Relaxed structures: Ta6CN2

In Ta6CN2, every Ta atom was replaced by V or Nb. Each began in the structure of Ta6CN2, and the atoms and the lattice relaxed within its symmetry.

Ta6CN2 (P-31m), relaxed in PBEsol (our DFT code):
{"group": "P-31m", "cell": {"a": 5.297, "c": 4.91}, "sites": [["C", "1a", 0, 0, 0], ["N", "2d", "1/3", "2/3", 0.5], ["Ta", "6k", 0, 0.3341, 0.2487]]}

Ta6CN2 (P-31m), relaxed in LDA (VASP):
{"group": "P-31m", "cell": {"a": 5.273, "c": 4.893}, "sites": [["C", "1a", 0, 0, 0], ["N", "2d", "1/3", "2/3", 0.5], ["Ta", "6k", 0, 0.3344, 0.2486]]}

Ta6CN2 (P-31m), relaxed in r2SCAN+SOC (our DFT code):
{"group": "P-31m", "cell": {"a": 5.322, "c": 4.925}, "sites": [["C", "1a", 0, 0, 0], ["N", "2d", "1/3", "2/3", 0.5], ["Ta", "6k", 0, 0.3341, 0.248]]}

Ta6CN2 (P-31m), relaxed in MS-PBEl (VASP):
{"group": "P-31m", "cell": {"a": 5.316, "c": 4.921}, "sites": [["C", "1a", 0, 0, 0], ["N", "2d", "1/3", "2/3", 0.5], ["Ta", "6k", 0, 0.3337, 0.2482]]}

Ta6CN2 (P-31m), relaxed in HSE06 (our DFT code):
{"group": "P-31m", "cell": {"a": 5.315, "c": 4.913}, "sites": [["C", "1a", 0, 0, 0], ["N", "2d", "1/3", "2/3", 0.5], ["Ta", "6k", 0, 0.3341, 0.2483]]}

Ta6CN2 (P-31m), relaxed in HISS+SOC (our DFT code):
{"group": "P-31m", "cell": {"a": 5.298, "c": 4.9}, "sites": [["C", "1a", 0, 0, 0], ["N", "2d", "1/3", "2/3", 0.5], ["Ta", "6k", 0, 0.3341, 0.2479]]}

Ta6CN2 (P-31m), relaxed in BLYP (SIESTA):
{"group": "P-31m", "cell": {"a": 5.408, "c": 5.001}, "sites": [["C", "1a", 0, 0, 0], ["N", "2d", "1/3", "2/3", 0.5], ["Ta", "6k", 0, 0.3338, 0.2468]]}

V6CN2 (P-31m), relaxed in PBEsol (our DFT code):
{"group": "P-31m", "cell": {"a": 4.887, "c": 4.491}, "sites": [["C", "1a", 0, 0, 0], ["N", "2d", "1/3", "2/3", 0.5], ["V", "6k", 0, 0.3394, 0.2481]]}

V6CN2 (P-31m), relaxed in LDA (VASP):
{"group": "P-31m", "cell": {"a": 4.865, "c": 4.464}, "sites": [["C", "1a", 0, 0, 0], ["N", "2d", "1/3", "2/3", 0.5], ["V", "6k", 0, 0.34, 0.2474]]}

V6CN2 (P-31m), relaxed in r2SCAN+SOC (our DFT code):
{"group": "P-31m", "cell": {"a": 4.918, "c": 4.509}, "sites": [["C", "1a", 0, 0, 0], ["N", "2d", "1/3", "2/3", 0.5], ["V", "6k", 0, 0.3409, 0.2461]]}

V6CN2 (P-31m), relaxed in MS-PBEl (VASP):
{"group": "P-31m", "cell": {"a": 4.937, "c": 4.518}, "sites": [["C", "1a", 0, 0, 0], ["N", "2d", "1/3", "2/3", 0.5], ["V", "6k", 0, 0.3422, 0.2455]]}

V6CN2 (P-31m), relaxed in HSE06 (our DFT code):
{"group": "P-31m", "cell": {"a": 4.89, "c": 4.451}, "sites": [["C", "1a", 0, 0, 0], ["N", "2d", "1/3", "2/3", 0.5], ["V", "6k", 0, 0.3439, 0.2439]]}

V6CN2 (P-31m), relaxed in HISS+SOC (our DFT code):
{"group": "P-31m", "cell": {"a": 4.88, "c": 4.414}, "sites": [["C", "1a", 0, 0, 0], ["N", "2d", "1/3", "2/3", 0.5], ["V", "6k", 0, 0.3467, 0.2412]]}

Nb6CN2 (P-31m), relaxed in LDA (VASP):
{"group": "P-31m", "cell": {"a": 5.306, "c": 4.94}, "sites": [["C", "1a", 0, 0, 0], ["N", "2d", "1/3", "2/3", 0.5], ["Nb", "6k", 0, 0.3356, 0.2497]]}

Nb6CN2 (P-31m), relaxed in r2SCAN+SOC (our DFT code):
{"group": "P-31m", "cell": {"a": 5.341, "c": 4.975}, "sites": [["C", "1a", 0, 0, 0], ["N", "2d", "1/3", "2/3", 0.5], ["Nb", "6k", 0, 0.3355, 0.2496]]}

Nb6CN2 (P-31m), relaxed in MS-PBEl (VASP):
{"group": "P-31m", "cell": {"a": 5.33, "c": 4.969}, "sites": [["C", "1a", 0, 0, 0], ["N", "2d", "1/3", "2/3", 0.5], ["Nb", "6k", 0, 0.3353, 0.2501]]}

Nb6CN2 (P-31m), relaxed in HSE06 (our DFT code):
{"group": "P-31m", "cell": {"a": 5.308, "c": 4.948}, "sites": [["C", "1a", 0, 0, 0], ["N", "2d", "1/3", "2/3", 0.5], ["Nb", "6k", 0, 0.336, 0.2499]]}

Nb6CN2 (P-31m), relaxed in HISS+SOC (our DFT code):
{"group": "P-31m", "cell": {"a": 5.298, "c": 4.932}, "sites": [["C", "1a", 0, 0, 0], ["N", "2d", "1/3", "2/3", 0.5], ["Nb", "6k", 0, 0.3363, 0.2492]]}

Nb6CN2 (P-31m), relaxed in BLYP (SIESTA):
{"group": "P-31m", "cell": {"a": 5.426, "c": 5.045}, "sites": [["C", "1a", 0, 0, 0], ["N", "2d", "1/3", "2/3", 0.5], ["Nb", "6k", 0, 0.3353, 0.2489]]}

V6CN2 (P-31m), held on the lattice of Ta6CN2, relaxed in r2SCAN (our DFT code):
{"group": "P-31m", "cell": {"a": 5.326, "c": 4.925}, "sites": [["C", "1a", 0, 0, 0], ["N", "2d", "1/3", "2/3", 0.5], ["V", "6k", 0, 0.3276, 0.2698]]}

V6CN2 (P-31m), held on the lattice of Ta6CN2, relaxed in PBEsol (our DFT code):
{"group": "P-31m", "cell": {"a": 5.297, "c": 4.91}, "sites": [["C", "1a", 0, 0, 0], ["N", "2d", "1/3", "2/3", 0.5], ["V", "6k", 0, 0.3279, 0.2706]]}

V6CN2 (P-31m), held on the lattice of Ta6CN2, relaxed in LDA (VASP):
{"group": "P-31m", "cell": {"a": 5.273, "c": 4.893}, "sites": [["C", "1a", 0, 0, 0], ["N", "2d", "1/3", "2/3", 0.5], ["V", "6k", 0, 0.3274, 0.2723]]}

V6CN2 (P-31m), held on the lattice of Ta6CN2, relaxed in r2SCAN+SOC (our DFT code):
{"group": "P-31m", "cell": {"a": 5.322, "c": 4.925}, "sites": [["C", "1a", 0, 0, 0], ["N", "2d", "1/3", "2/3", 0.5], ["V", "6k", 0, 0.3276, 0.2698]]}

V6CN2 (P-31m), held on the lattice of Ta6CN2, relaxed in MS-PBEl (VASP):
{"group": "P-31m", "cell": {"a": 5.317, "c": 4.921}, "sites": [["C", "1a", 0, 0, 0], ["N", "2d", "1/3", "2/3", 0.5], ["V", "6k", 0, 0.3271, 0.2678]]}

V6CN2 (P-31m), held on the lattice of Ta6CN2, relaxed in HSE06 (our DFT code):
{"group": "P-31m", "cell": {"a": 5.315, "c": 4.914}, "sites": [["C", "1a", 0, 0, 0], ["N", "2d", "1/3", "2/3", 0.5], ["V", "6k", 0, 0.3265, 0.2766]]}

V6CN2 (P-31m), held on the lattice of Ta6CN2, relaxed in HISS+SOC (our DFT code):
{"group": "P-31m", "cell": {"a": 5.298, "c": 4.9}, "sites": [["C", "1a", 0, 0, 0], ["N", "2d", "1/3", "2/3", 0.5], ["V", "6k", 0, 0.3031, 0.3141]]}
